Relaxed structures: Fm-3m ZrO2(110) on F-43m CuBr(110)

4 cells of ZrO2(110) on 3 of CuBr(110), with [1-10] along [1-1-2]; the film is strained by −4.1% and −4.1% in the plane and +3.6% along its normal. The learned potential PET-MAD placed the film on the substrate, for up to three pairs of terminations. DFT then relaxed up to 6 Å on each side of the interface, with the rest of the substrate held and the rest of the film rigid, and the same atoms of each slab alone.

The interface (36 Br, 36 Cu, 88 O and 44 Zr atoms), relaxed in r2SCAN+rVV10:
204
Lattice="3.9765 5.6236 0 -7.953 5.6236 0 0 0 57.6" pbc="T T F"
Br -3.954 3.847 7.217
Br 0.022 3.847 7.217
Br -3.954 9.471 7.217
Cu -1.964 3.304 8.482
Cu 2.013 3.304 8.482
Cu -1.964 8.927 8.482
Cu -3.959 5.019 9.26
Cu 0.018 5.019 9.26
Cu -3.959 10.642 9.26
Br -5.949 6.626 9.361
Br -1.973 6.626 9.361
Br 2.004 6.626 9.361
Cu -1.984 2.685 11.041
Cu -5.96 8.309 11.041
Cu -1.983 8.309 11.041
Br -3.971 4.041 11.464
Br 0.005 4.041 11.464
Br -3.971 9.665 11.464
Cu 0 0 13.295
Br -1.988 1.406 13.295
Cu -3.977 5.624 13.295
Cu 0 5.624 13.295
Br -5.965 7.029 13.295
Br -1.988 7.029 13.295
Cu -1.988 2.812 15.283
Cu 1.988 2.812 15.283
Br -3.976 4.218 15.283
Br 0 4.218 15.283
Cu -1.988 8.435 15.283
Br -3.977 9.841 15.283
Cu 0 0 17.271
Br -1.988 1.406 17.271
Cu -3.977 5.624 17.271
Cu 0 5.624 17.271
Br -5.965 7.029 17.271
Br -1.988 7.029 17.271
Cu -1.988 2.812 19.259
Cu 1.988 2.812 19.259
Br -3.976 4.218 19.259
Br 0 4.218 19.259
Cu -1.988 8.435 19.259
Br -3.977 9.841 19.259
Cu 0 0 21.248
Br -1.988 1.406 21.248
Cu -3.977 5.624 21.248
Cu 0 5.624 21.248
Br -5.965 7.029 21.248
Br -1.988 7.029 21.248
Cu -1.988 2.812 23.236
Cu 1.988 2.812 23.236
Br -3.976 4.218 23.236
Br 0 4.218 23.236
Cu -1.988 8.435 23.236
Br -3.977 9.841 23.236
Br -6.031 6.854 25.101
Br -1.921 6.879 25.057
Cu 0.211 5.676 25.163
Br -1.903 1.492 25.298
Cu 3.732 5.383 25.343
Cu -3.96 5.725 25.586
Cu -5.419 8.355 26.798
Br 0.204 4.017 26.994
Cu -2.946 7.838 26.97
Br -4.039 3.909 27.135
Br -3.851 9.979 27.484
Cu -1.792 3.106 27.945
Br -2.146 6.657 28.895
Br 1.569 6.699 29.056
Br -5.93 7.154 29.062
Cu 0.012 4.423 29.285
Cu -3.391 4.7 29.331
Cu -0.281 1.887 29.745
O -3.684 3.632 30.881
O -0.045 5.046 31.039
O 0.143 0.927 31.543
Zr 0.181 7.268 31.545
O -3.787 8.03 31.628
Zr -1.894 4.463 31.702
O 2.142 3.837 31.831
Zr -5.75 7.297 31.842
O -1.844 2.405 31.871
O -5.737 5.156 31.874
O -1.721 6.569 31.893
Zr -3.795 10.106 31.935
O 0.985 6.43 33.367
Zr -2.764 7.289 33.405
O -0.646 8.182 33.432
Zr -0.883 1.704 33.468
O -0.775 3.949 33.538
O -2.923 5.021 33.453
O 1.11 2.242 33.563
Zr 1.207 4.425 33.554
O 3.242 5.269 33.644
O -4.755 6.733 33.648
Zr -4.909 4.567 33.668
O -2.912 9.345 33.669
O -1.874 2.372 35.269
O -1.881 6.634 35.274
O 2.077 3.822 35.378
Zr -1.837 4.509 35.405
O -5.828 5.213 35.427
Zr 0.122 7.323 35.386
O -3.867 3.843 35.531
O 0.16 5.228 35.526
Zr -5.82 7.332 35.504
Zr -3.853 10.133 35.527
O 0.107 1.038 35.555
O -3.839 8.037 35.594
Zr -0.856 1.703 37.324
O 1.154 2.391 37.324
O -0.878 3.828 37.324
Zr -4.833 4.515 37.324
Zr 1.132 4.515 37.324
O -2.823 5.203 37.324
O 3.142 5.203 37.324
O -4.855 6.639 37.324
O 1.11 6.639 37.324
Zr -2.845 7.327 37.324
O -0.834 8.015 37.324
O -2.867 9.451 37.324
O 0.116 1.016 39.185
O -1.829 2.391 39.186
O -3.861 3.828 39.185
O 2.104 3.828 39.185
Zr -1.851 4.515 39.185
O -5.805 5.203 39.186
O 0.16 5.203 39.186
O -1.873 6.639 39.185
Zr -5.827 7.327 39.185
Zr 0.138 7.327 39.185
O -3.817 8.015 39.186
Zr -3.839 10.138 39.185
Zr -0.856 1.703 41.047
O 1.154 2.391 41.047
O -0.878 3.828 41.047
Zr -4.833 4.515 41.047
Zr 1.132 4.515 41.047
O -2.823 5.203 41.047
O 3.142 5.203 41.047
O -4.855 6.639 41.047
O 1.11 6.639 41.047
Zr -2.845 7.327 41.047
O -0.834 8.015 41.047
O -2.867 9.451 41.047
O 0.116 1.016 42.909
O -1.829 2.391 42.909
O -3.861 3.828 42.909
O 2.104 3.828 42.909
Zr -1.851 4.515 42.909
O -5.805 5.203 42.909
O 0.16 5.203 42.909
O -1.873 6.639 42.909
Zr -5.827 7.327 42.909
Zr 0.138 7.327 42.909
O -3.817 8.015 42.909
Zr -3.839 10.138 42.909
Zr -0.856 1.703 44.77
O 1.154 2.391 44.771
O -0.878 3.828 44.771
Zr -4.833 4.515 44.77
Zr 1.132 4.515 44.77
O -2.823 5.203 44.771
O 3.142 5.203 44.771
O -4.855 6.639 44.771
O 1.11 6.639 44.771
Zr -2.845 7.327 44.77
O -0.834 8.015 44.771
O -2.867 9.451 44.771
O 0.124 1.011 46.623
O -1.823 2.388 46.624
O -3.853 3.823 46.623
O 2.112 3.823 46.623
Zr -1.849 4.513 46.559
O -5.799 5.2 46.624
O 0.165 5.2 46.624
O -1.864 6.634 46.623
Zr -5.826 7.325 46.559
Zr 0.139 7.325 46.559
O -3.811 8.011 46.624
Zr -3.837 10.137 46.559
O 1.143 2.4 48.477
O -0.88 3.83 48.472
O -2.834 5.212 48.477
O 3.131 5.212 48.477
O -4.857 6.642 48.472
O 1.108 6.642 48.472
O -0.845 8.023 48.477
O -2.869 9.454 48.472
Zr -0.86 1.706 48.64
Zr -4.836 4.518 48.64
Zr 1.128 4.518 48.64
Zr -2.848 7.33 48.64
Zr -1.854 4.516 50.129
Zr -5.83 7.328 50.129
Zr 0.134 7.328 50.129
Zr -3.842 10.139 50.129
O 0.145 0.995 50.395
O -1.854 2.407 50.387
O -3.832 3.807 50.395
O 2.133 3.807 50.395
O -5.83 5.218 50.387
O 0.134 5.218 50.387
O -1.844 6.619 50.395
O -3.842 8.03 50.387

The strained slab of Fm-3m ZrO2(110) alone (88 O and 44 Zr atoms), relaxed in r2SCAN+rVV10:
132
Lattice="3.9765 5.6236 0 -7.953 5.6236 0 0 0 33.6" pbc="T T F"
O -3.307 3.45 7.069
O -7.284 6.262 7.07
O 0.367 5.07 7.603
O -3.61 7.881 7.603
O 2.399 3.635 7.754
O -1.578 6.447 7.753
Zr -1.663 4.314 7.899
Zr -5.64 7.126 7.9
Zr 0.403 7.237 7.899
Zr -3.573 10.049 7.899
O -1.485 2.163 8.008
O -5.461 4.974 8.008
Zr 1.35 4.376 9.3
Zr -2.626 7.188 9.299
O 1.182 2.147 9.512
O -2.795 4.959 9.512
O 3.395 5.277 9.513
O -0.581 8.089 9.512
O -0.65 3.879 9.765
O 1.152 6.427 9.765
O -4.626 6.691 9.765
O -2.825 9.238 9.765
Zr -0.854 1.716 9.854
Zr -4.83 4.528 9.853
O 2.064 3.871 11.366
O -1.912 6.682 11.365
O -1.861 2.428 11.53
O -5.838 5.24 11.53
O 0.113 1.033 11.642
O -3.863 3.845 11.642
Zr -1.79 4.553 11.583
Zr 0.136 7.277 11.583
Zr -5.766 7.365 11.583
Zr -3.84 10.089 11.583
O 0.094 5.264 11.783
O -3.883 8.076 11.783
Zr -0.831 1.7 13.445
O 1.18 2.388 13.445
O -0.852 3.824 13.445
Zr -4.807 4.512 13.445
Zr 1.158 4.512 13.445
O -2.797 5.2 13.445
O 3.168 5.2 13.445
O -4.829 6.636 13.445
O 1.136 6.636 13.445
Zr -2.819 7.323 13.445
O -0.808 8.012 13.445
O -2.841 9.448 13.445
O 0.142 1.012 15.307
O -1.803 2.388 15.307
O -3.835 3.824 15.307
O 2.13 3.824 15.307
Zr -1.825 4.512 15.307
O -5.779 5.2 15.307
O 0.186 5.2 15.307
O -1.847 6.636 15.307
Zr -5.801 7.323 15.307
Zr 0.164 7.323 15.307
O -3.791 8.012 15.307
Zr -3.813 10.135 15.307
Zr -0.831 1.7 17.168
O 1.18 2.388 17.169
O -0.852 3.824 17.169
Zr -4.807 4.512 17.168
Zr 1.158 4.512 17.168
O -2.797 5.2 17.169
O 3.168 5.2 17.169
O -4.829 6.636 17.169
O 1.136 6.636 17.169
Zr -2.819 7.323 17.168
O -0.808 8.012 17.169
O -2.841 9.448 17.169
O 0.142 1.012 19.03
O -1.803 2.388 19.031
O -3.835 3.824 19.03
O 2.13 3.824 19.03
Zr -1.825 4.512 19.03
O -5.779 5.2 19.031
O 0.186 5.2 19.031
O -1.847 6.636 19.03
Zr -5.801 7.323 19.03
Zr 0.164 7.323 19.03
O -3.791 8.012 19.031
Zr -3.813 10.135 19.03
Zr -0.831 1.7 20.892
O 1.18 2.388 20.892
O -0.852 3.824 20.892
Zr -4.807 4.512 20.892
Zr 1.158 4.512 20.892
O -2.797 5.2 20.892
O 3.168 5.2 20.892
O -4.829 6.636 20.892
O 1.136 6.636 20.892
Zr -2.819 7.323 20.892
O -0.808 8.012 20.892
O -2.841 9.448 20.892
O 0.15 1.008 22.745
O -1.797 2.385 22.746
O -3.827 3.82 22.745
O 2.138 3.82 22.745
Zr -1.823 4.51 22.68
O -5.773 5.197 22.746
O 0.191 5.197 22.746
O -1.838 6.631 22.745
Zr -5.8 7.322 22.68
Zr 0.165 7.322 22.68
O -3.785 8.008 22.746
Zr -3.811 10.134 22.68
O 1.169 2.397 24.599
O -0.854 3.827 24.593
O -2.808 5.208 24.599
O 3.157 5.208 24.599
O -4.831 6.639 24.593
O 1.134 6.639 24.593
O -0.819 8.02 24.599
O -2.843 9.451 24.593
Zr -0.834 1.703 24.762
Zr -4.81 4.515 24.762
Zr 1.154 4.515 24.762
Zr -2.822 7.326 24.762
Zr -1.828 4.513 26.25
Zr -5.804 7.325 26.25
Zr 0.16 7.325 26.25
Zr -3.816 10.136 26.25
O 0.171 0.992 26.516
O -1.828 2.404 26.508
O -3.806 3.804 26.516
O 2.159 3.804 26.516
O -5.804 5.215 26.508
O 0.16 5.215 26.508
O -1.818 6.616 26.516
O -3.816 8.027 26.508
